Relaxed structures from a DFT study of Ge on C's site next to interstitial H in C (Fd-3m)

They can include metastable forms and reference structures, such as a clean host or a free molecule. Learned potentials proposed many of the starting structures, and made any amorphous part.

A periodic cell (C255GeH, charge +1), relaxed in HSE06:
257
Lattice="-7.0913 7.0913 7.0913 7.0913 -7.0913 7.0913 7.0913 7.0913 -7.0913" pbc="T T T"
C 6.204 6.199 -6.2
C 7.088 5.316 -5.316
C 5.319 7.09 -5.317
C 6.204 4.431 -4.432
C 4.434 6.204 -4.431
C 7.972 6.204 -4.431
C 6.203 7.975 -4.428
C 7.09 3.547 -3.548
C 10.624 3.548 -3.548
C 5.32 5.316 -3.547
C 8.855 5.32 -3.544
C 3.55 7.093 -3.547
C 7.088 7.09 -3.544
C 5.318 8.863 -3.545
C 6.207 2.663 -2.664
C 9.747 2.661 -2.658
C 4.438 4.43 -2.658
C 7.974 4.433 -2.659
C 2.667 6.203 -2.656
C 6.203 6.201 -2.662
C 4.432 7.974 -2.662
C 7.092 1.782 -1.782
C 10.639 1.775 -1.774
C 5.323 3.546 -1.773
C 8.86 3.549 -1.771
C 3.556 5.313 -1.767
C 7.089 5.319 -1.773
C 5.319 7.083 -1.78
C 3.54 8.859 -1.78
C 1.843 3.504 -1.724
C 9.753 0.89 -0.888
C 13.298 0.867 -0.868
C 0.902 2.634 -0.862
C 4.441 2.658 -0.885
C 7.977 2.664 -0.89
C 2.693 4.419 -0.86
C 6.206 4.434 -0.888
C 9.733 4.435 -0.87
C 0.916 6.197 -0.85
C 4.435 6.201 -0.887
C 7.973 6.205 -0.883
C 2.654 7.974 -0.888
C 6.201 7.962 -0.9
C 4.424 9.743 -0.899
C 2.642 11.519 -0.903
C 10.643 0.004 -0.002
C 1.78 1.758 0.014
C 5.322 1.779 -0.007
C 8.868 1.782 -0.005
C 12.412 1.769 0.006
C 0.012 3.52 0.029
C 3.565 3.541 0.016
C 7.091 3.552 -0.004
C 1.8 5.305 0.031
C 5.321 5.318 0.001
C 8.855 5.32 0.009
C -0.002 7.087 0.009
C 3.543 7.083 -0.002
C 7.088 7.088 0
C 5.315 8.834 -0.029
C 1.764 8.859 -0.004
C 3.513 10.633 -0.032
C 1.764 12.406 -0.005
C -0.002 14.171 0.01
C 9.762 -0.88 0.882
C 0.884 0.879 0.894
C 4.426 0.896 0.876
C 7.983 0.903 0.877
C 11.525 0.888 0.889
C -0.886 2.649 0.9
C 2.663 2.658 0.893
C 6.205 2.671 0.878
C 9.753 2.663 0.887
C 0.893 4.424 0.904
C 4.441 4.433 0.894
C 7.974 4.435 0.89
C -0.886 6.203 0.894
C 2.668 6.2 0.899
C 6.205 6.203 0.887
C 0.884 7.974 0.889
C 4.425 7.965 0.881
C 2.645 9.743 0.88
C -0.887 9.754 0.891
C 0.881 11.522 0.886
C 7.219 -1.637 1.638
C 10.641 -1.771 1.773
C 1.764 0 1.774
C 5.309 0.021 1.755
C 8.892 0.032 1.773
C -0.001 1.767 1.781
C 3.541 1.779 1.774
C 7.092 1.795 1.755
C 10.644 1.781 1.774
C -1.771 3.545 1.777
C 1.776 3.542 1.783
C 8.865 3.549 1.772
C 5.321 3.552 1.774
C 0 5.314 1.78
C 3.552 5.317 1.781
C 7.09 5.319 1.775
C -1.772 7.09 1.777
C 1.766 7.081 1.777
C 5.317 7.086 1.772
C 3.513 8.832 1.772
C -0.002 8.863 1.774
C -1.772 10.638 1.775
C 1.765 10.634 1.77
C 4.359 -0.833 2.64
C 8.007 -0.844 2.641
C 6.189 0.93 2.625
C 4.388 9.708 2.644
C 9.759 -2.662 2.661
C 2.634 0.907 2.659
C 9.764 0.902 2.658
C -2.657 2.662 2.66
C 0.88 2.662 2.665
C 4.426 2.672 2.657
C 7.977 2.666 2.656
C -0.887 4.43 2.663
C 2.66 4.434 2.664
C 6.205 4.435 2.66
C -2.655 6.199 2.661
C 0.883 6.201 2.662
C 4.434 6.203 2.663
C 7.978 6.202 2.66
C -0.885 7.977 2.66
C 2.644 7.962 2.659
C 6.205 7.97 2.661
C -2.655 9.748 2.66
C 0.883 9.75 2.659
C 2.647 11.524 2.657
C 3.499 0.037 3.539
C 7.069 0.065 3.502
C 1.759 1.783 3.548
C 5.307 1.796 3.539
C 8.864 1.778 3.542
C -0.003 3.547 3.547
C 3.543 3.552 3.547
C 7.089 3.55 3.543
C -1.772 5.316 3.546
C 1.772 5.319 3.547
C 5.321 5.318 3.546
C 8.864 5.317 3.545
C -3.536 7.08 3.546
C 0 7.091 3.545
C 3.544 7.088 3.546
C 7.093 7.085 3.549
C -1.77 8.862 3.545
C 1.769 8.863 3.544
C 5.319 8.852 3.546
C -3.536 10.631 3.55
C 8.881 -1.778 3.557
C 5.143 -1.622 3.637
C 7.228 -3.68 3.693
C 6.024 -0.686 4.335
C 2.64 -0.877 4.437
C 0.879 0.889 4.433
C 4.402 0.921 4.427
C 7.968 0.896 4.432
C -0.889 2.658 4.431
C 2.651 2.668 4.432
C 6.201 2.668 4.431
C 9.746 2.659 4.429
C -2.661 4.43 4.43
C 0.885 4.433 4.432
C 4.435 4.435 4.43
C 7.973 4.432 4.428
C -4.43 6.199 4.431
C -0.885 6.204 4.43
C 2.662 6.205 4.43
C 6.205 6.202 4.434
C -2.65 7.969 4.431
C 0.886 7.981 4.429
C 4.432 7.974 4.434
C -4.401 9.725 4.441
C 6.224 -4.478 4.478
C 8.077 -2.736 4.499
C 4.385 -2.633 4.472
H 6.901 -1.417 4.528
C 5.324 -3.545 5.326
C 3.511 -1.769 5.349
C 1.762 0.005 5.323
C 8.862 -0.008 5.315
C -0.004 1.771 5.316
C 3.532 1.789 5.324
C 7.086 1.781 5.321
C -1.777 3.542 5.313
C 5.317 3.55 5.319
C 8.854 3.546 5.31
C 1.771 3.55 5.317
C -3.549 5.314 5.314
C 0.002 5.32 5.314
C 3.553 5.319 5.312
C 7.089 5.317 5.318
C -5.315 7.081 5.322
C -1.768 7.09 5.314
C 1.777 7.096 5.312
C 5.32 7.086 5.322
C -3.528 8.85 5.323
C 5.292 0.054 5.358
C 7.236 -1.919 5.48
C 4.432 -4.431 6.209
C 6.208 -2.685 6.238
C 4.421 -0.882 6.219
C 2.653 0.89 6.208
C 6.205 0.904 6.221
C 0.885 2.66 6.203
C 4.431 2.665 6.208
C 7.973 2.661 6.203
C -0.888 4.431 6.197
C 2.674 4.436 6.191
C 6.203 4.433 6.206
C -2.66 6.203 6.199
C 0.893 6.212 6.191
C 4.434 6.204 6.205
C 7.974 6.199 6.206
C -4.428 7.969 6.207
C -0.882 7.994 6.187
C 3.544 -3.543 7.095
C 5.32 -1.77 7.101
C 3.54 0.005 7.101
C 1.77 1.775 7.095
C 5.318 1.781 7.102
C -0.002 3.547 7.082
C 3.548 3.549 7.091
C 7.088 3.546 7.092
C -1.774 5.317 7.078
C 1.802 5.321 7.062
C 5.318 5.318 7.093
C -3.547 7.088 7.088
C 0.002 7.123 7.058
C -0.904 2.618 7.938
C -2.704 4.415 7.934
C 0.927 4.45 7.937
C -0.873 6.249 7.93
C 4.432 -2.66 7.981
C 2.656 -0.887 7.982
C 0.886 0.883 7.979
C 4.433 0.888 7.983
C 2.662 2.659 7.979
C 4.433 4.432 7.979
C -4.445 6.205 7.97
C -1.91 3.412 8.734
C 3.546 -1.773 8.866
C 1.775 -0.004 8.867
C -0.002 1.763 8.867
C 3.549 1.77 8.867
C 1.783 3.547 8.867
C -3.57 5.318 8.85
Ge -0.885 4.428 9.748
C 2.659 -2.659 9.75
C 2.676 0.868 9.753
C 0.929 2.617 9.77
C 3.545 -3.546 10.636
C 1.806 1.738 10.641
C 0.894 0.869 11.531
C 0.004 1.735 12.445

A periodic cell (C255GeH, charge +1), relaxed in DD-r2SCAN (17.3% exact exchange):
257
Lattice="-7.0913 7.0913 7.0913 7.0913 -7.0913 7.0913 7.0913 7.0913 -7.0913" pbc="T T T"
C 6.203 6.199 -6.2
C 5.319 7.09 -5.317
C 4.434 6.204 -4.432
C 7.971 6.204 -4.431
C 6.203 7.974 -4.429
C 10.624 3.548 -3.549
C 5.32 5.316 -3.547
C 8.854 5.32 -3.545
C 3.549 7.093 -3.547
C 7.087 7.09 -3.545
C 5.317 8.863 -3.546
C 9.747 2.661 -2.659
C 4.438 4.43 -2.659
C 7.974 4.433 -2.66
C 2.666 6.202 -2.656
C 6.203 6.201 -2.663
C 4.431 7.974 -2.662
C 7.092 1.782 -1.783
C 10.639 1.776 -1.775
C 5.323 3.546 -1.774
C 8.859 3.549 -1.772
C 3.556 5.313 -1.767
C 7.089 5.319 -1.774
C 5.318 7.083 -1.78
C 3.54 8.859 -1.781
C 1.843 3.503 -1.725
C 9.753 0.89 -0.889
C 0.903 2.633 -0.862
C 4.441 2.657 -0.886
C 7.977 2.664 -0.89
C 2.693 4.418 -0.86
C 6.206 4.434 -0.888
C 9.733 4.436 -0.871
C 4.435 6.201 -0.887
C 7.972 6.205 -0.884
C 2.654 7.973 -0.889
C 6.201 7.963 -0.9
C 4.423 9.743 -0.9
C 2.642 11.519 -0.903
C 0.917 6.194 -0.85
C 10.642 0.004 -0.002
C 1.78 1.758 0.014
C 5.322 1.779 -0.008
C 8.868 1.781 -0.005
C 12.412 1.769 0.006
C 0.013 3.518 0.031
C 3.565 3.541 0.015
C 7.091 3.552 -0.004
C 1.802 5.304 0.032
C 5.321 5.318 0.001
C 8.855 5.32 0.008
C -0.003 7.086 0.008
C 3.543 7.083 -0.002
C 7.088 7.088 -0.001
C 5.315 8.834 -0.029
C 1.763 8.859 -0.004
C 3.513 10.633 -0.032
C 1.763 12.406 -0.006
C -0.003 14.171 0.009
C 9.761 -0.88 0.882
C 0.883 0.878 0.893
C 4.426 0.896 0.875
C 7.982 0.903 0.876
C 11.525 0.888 0.888
C -0.886 2.648 0.9
C 2.663 2.658 0.893
C 6.205 2.671 0.877
C 9.753 2.663 0.887
C 0.894 4.423 0.905
C 4.441 4.433 0.893
C 7.974 4.435 0.889
C -0.886 6.203 0.893
C 2.668 6.2 0.899
C 6.205 6.203 0.887
C 0.883 7.973 0.888
C 4.425 7.965 0.881
C 2.644 9.743 0.879
C -0.888 9.753 0.89
C 0.881 11.522 0.885
C 7.216 -1.64 1.64
C 10.641 -1.771 1.773
C 1.763 0 1.773
C 5.308 0.022 1.753
C 8.891 0.032 1.773
C -0.002 1.766 1.781
C 3.541 1.779 1.773
C 7.092 1.795 1.754
C 10.644 1.781 1.774
C -1.771 3.545 1.777
C 1.776 3.542 1.783
C 8.864 3.549 1.772
C 5.321 3.552 1.773
C 0 5.314 1.78
C 3.552 5.317 1.781
C 7.09 5.319 1.774
C -1.773 7.09 1.776
C 1.766 7.081 1.777
C 5.317 7.086 1.772
C 3.514 8.833 1.772
C -0.002 8.863 1.773
C -1.772 10.637 1.774
C 1.764 10.633 1.769
C -0.004 12.407 1.774
C 4.358 -0.833 2.638
C 8.005 -0.845 2.64
C 6.189 0.931 2.624
C 4.389 9.709 2.643
C 9.758 -2.662 2.661
C 2.633 0.907 2.658
C 9.764 0.901 2.658
C -2.657 2.662 2.66
C 0.88 2.661 2.665
C 4.425 2.672 2.656
C 7.976 2.666 2.655
C -0.887 4.43 2.662
C 2.66 4.434 2.664
C 6.205 4.435 2.659
C -2.655 6.199 2.66
C 0.883 6.201 2.661
C 4.434 6.203 2.662
C 7.978 6.202 2.66
C -0.886 7.976 2.66
C 2.644 7.962 2.658
C 6.205 7.97 2.66
C -2.655 9.748 2.659
C 0.883 9.749 2.658
C -0.887 11.522 2.659
C 2.647 11.524 2.656
C 3.498 0.037 3.537
C 7.067 0.065 3.502
C 1.759 1.783 3.547
C 5.306 1.797 3.538
C 8.863 1.778 3.542
C -0.004 3.547 3.547
C 10.636 3.545 3.544
C 3.542 3.552 3.547
C 7.089 3.55 3.543
C -1.772 5.316 3.545
C 1.772 5.319 3.547
C 5.32 5.318 3.546
C 8.864 5.316 3.544
C -3.536 7.08 3.545
C 0 7.091 3.545
C 3.544 7.088 3.545
C 7.093 7.084 3.548
C -1.77 8.862 3.545
C 1.769 8.863 3.543
C 5.319 8.852 3.546
C -3.536 10.631 3.549
C -0.002 10.638 3.543
C 8.88 -1.777 3.558
C 5.143 -1.621 3.633
C 7.226 -3.677 3.691
C 6.017 -0.678 4.326
C 2.639 -0.877 4.436
C 0.879 0.889 4.433
C 4.4 0.923 4.425
C 7.966 0.895 4.431
C -0.889 2.658 4.431
C 2.65 2.669 4.432
C 6.2 2.668 4.43
C 9.745 2.659 4.428
C -2.661 4.43 4.429
C 0.885 4.434 4.431
C 4.434 4.435 4.43
C 7.973 4.432 4.428
C -4.43 6.199 4.431
C -0.885 6.203 4.43
C 2.661 6.205 4.43
C 6.205 6.202 4.433
C -2.65 7.969 4.431
C 0.886 7.981 4.428
C 4.432 7.974 4.434
C -4.401 9.725 4.441
C -0.884 9.754 4.427
C 6.224 -4.478 4.477
C 8.076 -2.736 4.499
C 4.386 -2.632 4.471
H 6.867 -1.413 4.566
C 5.325 -3.545 5.326
C 3.511 -1.769 5.348
C 1.762 0.005 5.323
C 8.861 -0.01 5.314
C -0.005 1.771 5.316
C 3.531 1.79 5.323
C 7.086 1.781 5.32
C -1.777 3.542 5.313
C 8.854 3.546 5.309
C 1.771 3.55 5.316
C 5.316 3.55 5.319
C -3.549 5.314 5.313
C 0.001 5.32 5.313
C 3.553 5.319 5.312
C 7.089 5.316 5.318
C -5.315 7.08 5.321
C -1.768 7.09 5.313
C 1.777 7.096 5.311
C 5.319 7.086 5.322
C -3.528 8.849 5.322
C 5.291 0.055 5.354
C 7.243 -1.927 5.485
C 4.432 -4.431 6.209
C 6.211 -2.687 6.239
C 4.421 -0.883 6.217
C 2.653 0.89 6.208
C 6.205 0.903 6.219
C 0.884 2.66 6.202
C 4.431 2.665 6.207
C 7.972 2.661 6.203
C -0.888 4.431 6.197
C 2.673 4.436 6.191
C 6.203 4.432 6.205
C -2.66 6.203 6.199
C 0.893 6.212 6.191
C 4.434 6.204 6.204
C 7.974 6.199 6.206
C -4.428 7.969 6.206
C -0.882 7.993 6.186
C 6.207 7.958 6.223
C 3.544 -3.543 7.095
C 5.321 -1.77 7.1
C 3.54 0.004 7.1
C 1.769 1.775 7.094
C 5.317 1.781 7.101
C -0.003 3.547 7.081
C 3.548 3.549 7.091
C 7.087 3.546 7.091
C -1.774 5.317 7.077
C 1.801 5.321 7.062
C 5.318 5.318 7.093
C -3.547 7.088 7.087
C 0.001 7.123 7.058
C -0.905 2.619 7.938
C -2.704 4.415 7.934
C 0.926 4.45 7.937
C -0.873 6.249 7.93
C 4.432 -2.66 7.981
C 2.656 -0.887 7.981
C 0.886 0.883 7.979
C 4.433 0.888 7.982
C 2.662 2.659 7.979
C 4.433 4.432 7.978
C -4.445 6.204 7.969
C -1.907 3.415 8.737
C -3.572 5.319 8.849
C 3.546 -1.773 8.865
C 1.775 -0.004 8.867
C -0.002 1.762 8.867
C 3.549 1.77 8.867
C 1.782 3.547 8.867
C 2.659 -2.66 9.75
Ge -0.885 4.429 9.749
C 2.675 0.869 9.753
C 0.929 2.618 9.77
C 1.805 1.738 10.64
C 0.894 0.869 11.53
C 0.004 1.735 12.444

A periodic cell (C255GeH, charge +1), relaxed in r2SCAN:
257
Lattice="-7.1195 7.1195 7.1195 7.1195 -7.1195 7.1195 7.1195 7.1195 -7.1195" pbc="T T T"
C 6.228 6.224 -6.225
C 5.34 7.118 -5.338
C 4.451 6.229 -4.45
C 8.003 6.228 -4.449
C 6.227 8.006 -4.446
C 10.667 3.563 -3.563
C 5.341 5.337 -3.561
C 8.889 5.341 -3.559
C 3.564 7.121 -3.561
C 7.115 7.118 -3.559
C 5.339 8.898 -3.56
C 9.786 2.672 -2.67
C 4.456 4.447 -2.67
C 8.005 4.45 -2.67
C 2.677 6.227 -2.667
C 6.228 6.225 -2.673
C 4.449 8.006 -2.673
C 10.682 1.783 -1.782
C 5.344 3.56 -1.782
C 8.895 3.563 -1.779
C 3.57 5.334 -1.774
C 7.117 5.34 -1.781
C 5.34 7.111 -1.787
C 3.554 8.893 -1.788
C 1.852 3.515 -1.731
C 9.792 0.894 -0.893
C 0.908 2.641 -0.864
C 4.46 2.668 -0.889
C 8.009 2.675 -0.894
C 2.706 4.435 -0.863
C 6.231 4.452 -0.892
C 9.773 4.454 -0.875
C 0.923 6.215 -0.852
C 4.453 6.225 -0.891
C 8.004 6.23 -0.887
C 2.664 8.004 -0.893
C 6.225 7.995 -0.904
C 4.441 9.781 -0.904
C 2.653 11.565 -0.907
C 10.685 0.004 -0.002
C 1.788 1.764 0.014
C 5.344 1.787 -0.008
C 8.904 1.789 -0.005
C 12.462 1.775 0.006
C 0.015 3.527 0.035
C 3.58 3.555 0.015
C 7.12 3.567 -0.005
C 1.812 5.323 0.035
C 5.343 5.339 0.001
C 8.891 5.341 0.008
C -0.003 7.112 0.007
C 3.558 7.111 -0.002
C 7.117 7.117 -0.001
C 1.771 8.894 -0.005
C 5.337 8.87 -0.029
C 3.528 10.676 -0.032
C 1.77 12.455 -0.007
C -0.003 14.227 0.009
C 9.8 -0.884 0.885
C 0.887 0.881 0.897
C 4.444 0.9 0.877
C 8.014 0.907 0.879
C 11.571 0.891 0.892
C -0.889 2.656 0.905
C 2.674 2.668 0.897
C 6.23 2.682 0.88
C 9.792 2.674 0.89
C 0.899 4.439 0.91
C 4.459 4.45 0.897
C 8.006 4.453 0.892
C -0.889 6.227 0.897
C 2.68 6.224 0.904
C 6.23 6.228 0.89
C 0.887 8.004 0.89
C 4.443 7.996 0.884
C -0.891 9.792 0.893
C 2.655 9.781 0.883
C 0.885 11.567 0.888
C 7.245 -1.646 1.646
C 10.683 -1.778 1.78
C 1.769 0 1.78
C 5.328 0.023 1.758
C 8.926 0.032 1.781
C -0.001 1.772 1.789
C 3.555 1.786 1.78
C 7.12 1.803 1.761
C 10.686 1.788 1.781
C -1.778 3.559 1.784
C 1.784 3.555 1.792
C 5.343 3.567 1.779
C 8.9 3.564 1.779
C 0.001 5.335 1.787
C 3.567 5.338 1.788
C 7.119 5.34 1.781
C -1.779 7.118 1.783
C 1.773 7.109 1.784
C 5.338 7.114 1.779
C -0.002 8.897 1.78
C 3.528 8.868 1.779
C -1.779 10.679 1.781
C 1.771 10.676 1.776
C -0.004 12.456 1.781
C 4.372 -0.834 2.644
C 6.212 0.937 2.632
Ge 6.232 -2.67 2.671
C 9.797 -2.672 2.672
C 8.036 -0.849 2.651
C 2.642 0.911 2.668
C 9.802 0.905 2.668
C -2.668 2.672 2.67
C 0.883 2.672 2.676
C 4.443 2.684 2.666
C 8.008 2.677 2.666
C -0.891 4.448 2.673
C 2.671 4.452 2.675
C 6.23 4.453 2.67
C -2.666 6.224 2.671
C 0.887 6.225 2.672
C 4.452 6.228 2.673
C 8.01 6.227 2.67
C -0.889 8.008 2.67
C 2.655 7.994 2.668
C 6.23 8.001 2.671
C 4.407 9.748 2.653
C -2.665 9.787 2.67
C 0.887 9.788 2.668
C -0.891 11.568 2.669
C 2.657 11.57 2.666
C 3.51 0.039 3.55
C 7.093 0.065 3.516
C 8.915 -1.784 3.572
C 5.161 -1.623 3.643
C 1.765 1.791 3.561
C 5.326 1.806 3.551
C 8.898 1.785 3.556
C -0.003 3.561 3.561
C 3.557 3.567 3.561
C 7.117 3.564 3.557
C 10.678 3.559 3.558
C -1.779 5.337 3.559
C 1.779 5.34 3.561
C 5.342 5.34 3.56
C 8.899 5.337 3.558
C -3.55 7.108 3.559
C 0 7.119 3.559
C 3.558 7.116 3.559
C 7.122 7.112 3.562
C -1.776 8.897 3.559
C 1.776 8.898 3.557
C 5.34 8.887 3.56
C -3.55 10.673 3.563
C -0.002 10.68 3.557
C 7.255 -3.692 3.706
C 6.028 -0.667 4.329
C 4.413 0.931 4.44
C 7.997 0.898 4.449
C -0.893 2.669 4.449
C 2.66 2.68 4.449
C 6.225 2.679 4.448
C 9.784 2.669 4.446
C -2.671 4.447 4.447
C 8.005 4.449 4.445
C 0.888 4.451 4.449
C 4.452 4.453 4.447
C -4.447 6.223 4.448
C -0.888 6.228 4.447
C 2.672 6.23 4.447
C -2.66 8.001 4.448
C 0.89 8.013 4.445
C -0.887 9.792 4.444
C 6.25 -4.496 4.495
C 8.108 -2.747 4.519
C 4.404 -2.64 4.488
C 2.649 -0.88 4.453
C 0.882 0.893 4.451
C 6.23 6.226 4.451
C 4.45 8.006 4.451
C -4.417 9.763 4.458
H 6.837 -1.42 4.64
C 5.349 -3.559 5.347
C 1.769 0.005 5.343
C 8.897 -0.011 5.335
C -0.005 1.778 5.337
C 3.543 1.798 5.344
C 7.114 1.788 5.34
C -1.784 3.556 5.334
C 1.778 3.565 5.337
C 5.338 3.564 5.34
C 8.889 3.559 5.33
C -3.563 5.335 5.334
C 0.001 5.342 5.334
C 3.567 5.341 5.333
C 7.117 5.337 5.339
C -5.336 7.108 5.342
C -1.775 7.118 5.334
C 1.784 7.124 5.332
C 5.341 7.114 5.343
C -3.542 8.884 5.343
C 0.001 8.908 5.329
C 3.525 -1.775 5.368
C 5.309 0.058 5.371
C 7.287 -1.949 5.518
C 4.451 -4.448 6.233
C 4.439 -0.886 6.24
C 2.663 0.894 6.232
C 6.229 0.906 6.241
C 0.888 2.671 6.227
C 4.448 2.676 6.232
C 8.004 2.671 6.227
C -0.891 4.449 6.221
C 6.228 4.45 6.23
C 2.684 4.454 6.215
C -2.67 6.227 6.223
C 0.897 6.237 6.215
C 4.452 6.229 6.229
C 8.006 6.223 6.23
C -4.445 8 6.23
C -0.885 8.025 6.211
C 6.232 7.99 6.247
C 6.242 -2.702 6.268
C 3.559 -3.556 7.122
C 5.345 -1.777 7.128
C 3.555 0.004 7.127
C 1.776 1.782 7.123
C 5.339 1.787 7.128
C -0.003 3.561 7.109
C 3.562 3.563 7.119
C 7.116 3.56 7.119
C -1.781 5.338 7.105
C 1.809 5.342 7.09
C 5.339 5.339 7.121
C -3.561 7.116 7.115
C 0.001 7.151 7.086
C 4.451 -2.671 8.012
C 2.667 -0.891 8.013
C 0.89 0.887 8.011
C 4.45 0.891 8.013
C -0.909 2.63 7.97
C 2.673 2.67 8.01
C -2.714 4.432 7.965
C 4.451 4.45 8.01
C 0.929 4.468 7.968
C -4.464 6.229 7.999
C -0.876 6.274 7.961
C -1.914 3.43 8.773
C 3.561 -1.781 8.9
C 1.782 -0.004 8.901
C -0.002 1.769 8.903
C 3.564 1.777 8.902
C 1.79 3.561 8.902
C -3.587 5.34 8.883
C 2.67 -2.67 9.788
C 2.686 0.872 9.792
C 0.932 2.629 9.81
C 1.813 1.745 10.682
C 0.898 0.872 11.576
C 0.004 1.741 12.494
